Relaxed structures: Ge3AsP2

In Ge3AsP2, one Ge atom in 18 (next to 1 Ge and 3 P) was replaced by Al, In or Sb. All runs used one cell of 36 atoms, in which the atoms and the lattice relaxed.

Ge3AsP2 (C2/m), relaxed in r2SCAN+D3(BJ):
{"group": "C2/m", "cell": {"a": 16.019, "b": 3.669, "c": 9.493, "beta": 104.5}, "sites": [["As", "4i", 0.0336, 0, 0.335], ["Ge", "4i", 0.0681, 0, 0.0937], ["Ge", "4i", 0.131, 0.5, 0.4297], ["Ge", "4i", 0.2397, 0.5, 0.2882], ["P", "4i", 0.1517, 0.5, 0.0522], ["P", "4i", 0.1662, 0.5, 0.6834]]}

Ge3AsP2 (C2/m), relaxed in rVV10:
{"group": "C2/m", "cell": {"a": 15.906, "b": 3.765, "c": 9.546, "beta": 102.27}, "sites": [["As", "4i", 0.0314, 0, 0.339], ["Ge", "4i", 0.0694, 0, 0.0918], ["Ge", "4i", 0.1298, 0.5, 0.433], ["Ge", "4i", 0.2427, 0.5, 0.2839], ["P", "4i", 0.1558, 0.5, 0.0478], ["P", "4i", 0.1613, 0.5, 0.6888]]}

Al substituting for Ge (next to 1 Ge and 3 P) in Ge3AsP2 (C2/m), 1 in 18, relaxed in r2SCAN+D3(BJ):
36
Lattice="-2.8488 0 9.054 -7.7255 -5.5312 -0.5748 7.7255 -5.5312 0.5748" pbc="T T T"
Ge -6.897 -5.521 0.32
P 2.29 -9.212 0.648
P 2.29 -5.537 0.648
P 2.281 -1.844 0.639
Ge 0.823 -7.375 0.912
Ge 0.828 -3.697 0.894
Ge -4.778 -7.375 2.299
Ge -4.77 -3.679 2.307
As -8.181 -5.53 2.447
P -3.389 -9.22 2.712
P -3.389 -5.53 2.712
P -3.382 -1.844 2.752
Ge 2.955 -5.54 2.881
As -0.456 -3.688 3.022
As -0.451 -7.375 3.051
Ge 0.78 -9.225 4.034
Ge 0.78 -5.525 4.034
Ge 0.772 -1.844 4.013
Ge -3.616 -9.226 5.033
Ge -3.616 -5.523 5.033
Ge -3.747 -1.844 5.051
As -2.368 -7.375 5.993
As -2.395 -3.656 5.977
Ge -5.801 -5.526 6.163
P 0.516 -9.265 6.328
P 0.516 -5.485 6.328
P 0.553 -1.844 6.331
As 5.33 -5.563 6.552
Ge 1.924 -3.693 6.738
Al 1.817 -7.375 6.873
Ge -3.647 -7.375 8.127
Ge -3.65 -3.672 8.129
P -5.102 -9.221 8.393
P -5.102 -5.529 8.393
P -5.072 -1.844 8.502
Ge 4.076 -5.547 8.704

Al substituting for Ge (next to 1 Ge and 3 P) in Ge3AsP2 (C2/m), 1 in 18, relaxed in rVV10:
36
Lattice="-2.7706 0 9.1838 -7.7707 -5.6637 -0.664 7.7707 -5.6637 0.664" pbc="T T T"
Ge -6.914 -5.654 0.244
P 2.344 -1.888 0.643
P 2.353 -9.435 0.65
P 2.353 -5.668 0.65
Ge 0.856 -7.552 0.924
Ge 0.857 -3.785 0.908
Ge -4.742 -7.552 2.259
Ge -4.734 -3.769 2.267
As -8.226 -5.664 2.434
P -3.321 -9.44 2.686
P -3.321 -5.663 2.686
P -3.323 -1.888 2.741
Ge 3.036 -5.67 2.931
As -0.448 -7.552 3.124
As -0.455 -3.776 3.098
Ge 0.814 -9.446 4.13
Ge 0.814 -5.657 4.13
Ge 0.805 -1.888 4.113
Ge -3.568 -9.447 5.061
Ge -3.568 -5.657 5.061
Ge -3.718 -1.888 5.088
As -2.326 -3.742 6.035
As -2.293 -7.552 6.051
Ge -5.8 -5.659 6.243
P 0.551 -9.476 6.478
P 0.551 -5.628 6.478
P 0.568 -1.888 6.485
As 5.444 -5.698 6.699
Ge 1.971 -3.781 6.907
Al 1.858 -7.552 7.047
Ge -3.6 -7.552 8.245
Ge -3.606 -3.76 8.247
P -5.09 -9.441 8.521
P -5.09 -5.662 8.521
P -5.065 -1.888 8.613
Ge 4.165 -5.679 8.911

In substituting for Ge (next to 1 Ge and 3 P) in Ge3AsP2 (C2/m), 1 in 18, spin-polarized, relaxed in r2SCAN+D3(BJ):
36
Lattice="-2.865 0 9.0618 -7.7961 -5.551 -0.5818 7.7961 -5.551 0.5818" pbc="T T T"
Ge -6.915 -5.534 0.305
P 2.327 -1.85 0.633
P 2.317 -9.225 0.669
P 2.317 -5.578 0.669
Ge 0.822 -7.401 0.923
Ge 0.881 -3.718 0.887
Ge -4.821 -7.401 2.293
Ge -4.835 -3.695 2.325
As -8.239 -5.569 2.405
P -3.433 -9.259 2.699
P -3.433 -5.544 2.699
P -3.447 -1.85 2.754
Ge 2.961 -5.556 2.907
As -0.443 -3.683 2.987
As -0.459 -7.401 3.064
Ge 0.766 -9.279 4.022
Ge 0.766 -5.524 4.022
Ge 0.799 -1.85 4
Ge -3.652 -9.263 5.021
Ge -3.652 -5.54 5.021
Ge -3.747 -1.85 5.045
P -7.365 -3.876 5.722
As -2.408 -7.401 5.981
As -2.418 -3.674 5.969
Ge -5.835 -5.556 6.154
P 0.431 -5.376 6.304
P 0.604 -1.85 6.329
As 5.378 -5.578 6.551
Ge 1.961 -3.696 6.736
In 1.741 -7.401 6.977
Ge -3.669 -7.401 8.132
Ge -3.626 -3.698 8.149
P -5.117 -9.263 8.388
P -5.117 -5.539 8.388
Ge 4.17 -5.554 8.731
P -4.979 -1.85 8.67

In substituting for Ge (next to 1 Ge and 3 P) in Ge3AsP2 (C2/m), 1 in 18, spin-polarized, relaxed in rVV10:
36
Lattice="-2.7752 0 9.1999 -7.8155 -5.6906 -0.674 7.8155 -5.6906 0.674" pbc="T T T"
Ge -6.903 -5.673 0.227
P 2.392 -1.897 0.64
P 2.38 -9.458 0.675
P 2.38 -5.717 0.675
Ge 0.854 -7.588 0.937
Ge 0.913 -3.811 0.901
Ge -4.76 -7.588 2.254
Ge -4.77 -3.786 2.285
As -8.256 -5.708 2.388
P -3.343 -9.491 2.679
P -3.343 -5.684 2.679
P -3.349 -1.897 2.732
Ge 3.045 -5.698 2.959
As -0.457 -7.588 3.141
As -0.44 -3.776 3.062
Ge 0.798 -9.512 4.123
Ge 0.798 -5.663 4.123
Ge 0.826 -1.897 4.104
Ge -3.591 -9.496 5.056
Ge -3.591 -5.679 5.056
Ge -3.701 -1.897 5.074
As -2.325 -7.588 6.046
As -2.339 -3.763 6.034
Ge -5.822 -5.697 6.239
P 0.443 -9.661 6.458
P 0.443 -5.514 6.458
P 0.611 -1.897 6.487
As 5.476 -5.721 6.708
Ge 1.993 -3.787 6.913
In 1.766 -7.588 7.157
Ge -3.612 -7.588 8.258
Ge -3.57 -3.79 8.276
P -5.095 -9.495 8.523
P -5.095 -5.68 8.523
P -4.953 -1.897 8.799
Ge 4.245 -5.694 8.95

Sb substituting for Ge (next to 1 Ge and 3 P) in Ge3AsP2 (C2/m), 1 in 18, relaxed in r2SCAN+D3(BJ):
36
Lattice="-2.928 0 8.9936 -7.9724 -5.5336 -0.5684 7.9724 -5.5336 0.5684" pbc="T T T"
Ge -7.122 -5.535 0.342
P 2.311 -1.845 0.636
P 2.274 -9.201 0.681
P 2.274 -5.555 0.681
Ge 0.789 -7.378 0.945
Ge 0.851 -3.687 0.911
Ge -4.981 -7.378 2.299
Ge -5.005 -3.676 2.34
As -8.428 -5.56 2.456
P -3.548 -1.845 2.582
P -3.581 -5.522 2.651
Ge 2.967 -5.546 2.909
As -0.455 -3.663 3.024
As -0.484 -7.378 3.091
P 4.392 -3.701 3.219
Ge 0.761 -9.253 4.039
Ge 0.761 -5.503 4.039
Ge 0.827 -1.845 4.013
Ge -3.548 -1.845 4.926
Ge -3.745 -9.247 4.977
Ge -3.745 -5.51 4.977
P -7.313 -7.378 5.775
P -7.57 -3.874 5.795
As -2.501 -7.378 5.933
As -2.358 -3.732 5.927
Ge -5.929 -5.53 6.129
P 0.402 -5.349 6.364
As 5.615 -5.491 6.496
Sb 1.969 -7.378 6.613
Ge 2.043 -3.693 6.697
Ge -3.752 -7.378 8.083
Ge -3.673 -3.7 8.051
P -5.183 -9.247 8.347
P -5.183 -5.509 8.347
P -5.11 -1.845 8.402
Ge 4.299 -5.522 8.62

Sb substituting for Ge (next to 1 Ge and 3 P) in Ge3AsP2 (C2/m), 1 in 18, relaxed in rVV10:
36
Lattice="-2.7807 0 9.1306 -7.932 -5.6849 -0.6944 7.932 -5.6849 0.6944" pbc="T T T"
Ge -7.04 -5.684 0.229
P 2.383 -1.895 0.645
P 2.345 -9.455 0.677
P 2.345 -5.705 0.677
Ge 0.828 -7.58 0.95
Ge 0.892 -3.791 0.923
Ge -4.851 -7.58 2.233
Ge -4.866 -3.78 2.255
As -8.366 -5.709 2.403
P -3.39 -1.895 2.535
P -3.423 -9.484 2.614
P -3.423 -5.676 2.614
Ge 3.066 -5.695 2.95
As -0.434 -3.766 3.097
As -0.468 -7.58 3.159
Ge 0.808 -9.501 4.137
Ge 0.808 -5.659 4.137
Ge 0.866 -1.895 4.123
Ge -3.483 -1.895 4.939
Ge -3.63 -9.494 4.997
Ge -3.63 -5.666 4.997
As -2.366 -7.58 5.991
As -2.262 -3.824 5.999
Ge -5.861 -5.691 6.2
P 0.425 -9.656 6.515
P 0.425 -5.504 6.515
P 0.66 -1.895 6.509
As 5.67 -5.651 6.694
Sb 1.984 -7.58 6.881
Ge 2.071 -3.784 6.895
Ge -3.643 -7.58 8.206
Ge -3.577 -3.806 8.2
P -5.118 -9.489 8.479
P -5.118 -5.67 8.479
P -5.034 -1.895 8.601
Ge 4.355 -5.669 8.895
